Relaxed point defects in GeMgLa2O6 (R-3)

Each is one defect in a periodic cell, named by the atoms that it adds and removes. Nearby atoms may have rearranged, and its site needn't be the most stable one. Unless it was free, the lattice is the bulk crystal's, which may come from another functional.

One interstitial H atom (Ge4HLa8Mg4O24, net moment 1 μB), relaxed in r2SCAN with the lattice free:
41
Lattice="5.502 3.2026 -4.5126 5.5229 -3.195 4.544 -0.017 -6.3502 -4.4943" pbc="T T T"
La 5.38 -3.158 -5.751
O 6.714 -1.067 -5.554
O 4.018 -5.501 -5.296
O 6.813 -5.256 -5.286
Ge 8.23 -1.555 -4.484
Ge 5.463 -6.369 -4.42
O 4.219 -2.395 -3.69
La 5.376 -0.093 -3.586
O 1.541 -2.661 -3.478
O 4.3 2.169 -3.469
O 1.487 -6.825 -3.446
La 8.229 -4.764 -3.361
O 7.101 -2.627 -3.381
O 10.682 -4.852 -3.331
La 2.796 -4.741 -3.261
O 7.894 -0.085 -3.332
O 2.681 -0.25 -3.156
O 5.386 -5.041 -3.069
Mg 2.752 -7.929 -2.223
Mg 5.479 -3.159 -2.224
H 6.129 1.174 -1.976
O 8.3 -6.107 -1.312
O 5.582 -1.275 -1.348
La 8.152 -1.531 -1.183
O 3.062 -6.222 -1.127
O 3.842 -3.659 -1.067
O 9.374 -3.682 -1.05
O 0.304 -1.493 -1.138
O 9.55 0.544 -1.064
O 6.648 -8.498 -1.045
La 5.53 -6.327 -0.999
La 2.769 -1.507 -1.014
O 6.727 -3.965 -0.795
Ge 8.221 -4.773 0.035
Ge 11.009 0.009 0.022
O 6.944 -0.861 0.908
O 4.288 -1.109 1.024
O 4.238 -5.276 1.066
La 5.564 -3.178 1.257
Mg 5.495 -6.355 2.273
Mg 8.263 -1.6 2.286
